Relaxed point defects in AsCd2I3K2 (P-4m2)

Each is one defect in a periodic cell, named by the atoms that it adds and removes. Nearby atoms may have rearranged, and its site needn't be the most stable one. Unless it was free, the lattice is the bulk crystal's, which may come from another functional.

One I vacancy (As6Cd12I17K12, charge -1), relaxed in r2SCAN+rVV10:
47
Lattice="4.4177 -8.8354 0 8.8354 8.8354 0 0 4.4177 14.8654" pbc="T T T"
As 4.378 0.166 0.027
As 4.398 4.119 0.04
As 4.422 -4.657 0.079
Cd 4.386 -2.237 0.79
Cd 8.797 -2.366 0.994
Cd 8.899 6.749 0.976
Cd 8.84 2.217 1.226
Cd 5.25 -6.665 1.629
Cd 3.603 2.144 1.634
I 6.63 -2.288 3.215
I 2.176 -2.11 3.241
I 6.5 2.205 3.239
I 6.65 6.645 3.177
I 11.123 2.22 3.267
K 8.824 0.013 5.03
K 4.375 -4.335 5.075
K 4.473 -0.053 5.096
K 8.844 4.43 5.077
K 4.491 4.526 5.078
K 8.798 8.811 5.147
I 2.279 2.279 6.776
I 6.609 -2.169 7.316
I 6.597 6.682 7.298
I 2.195 -2.128 7.356
I 6.698 2.257 7.375
I 11.149 2.272 7.406
K 4.423 4.431 9.442
K 4.41 -4.389 9.502
K 4.457 -0.021 9.499
K 8.83 0.019 9.478
K 8.848 4.384 9.493
K 8.792 8.828 9.516
I 2.208 2.178 11.281
I 6.646 -2.22 11.384
I 6.638 6.601 11.384
I 11.016 6.589 11.398
I 6.612 2.208 11.5
I 11.017 2.179 11.521
Cd 2.263 -0.166 13.607
Cd 6.614 -0.003 13.634
Cd 2.201 4.397 13.557
Cd 6.577 4.498 13.614
Cd 11.039 4.454 13.632
Cd 6.582 8.735 13.624
As 4.425 -4.169 14.847
As 8.847 8.841 14.789
As 8.805 4.394 14.854
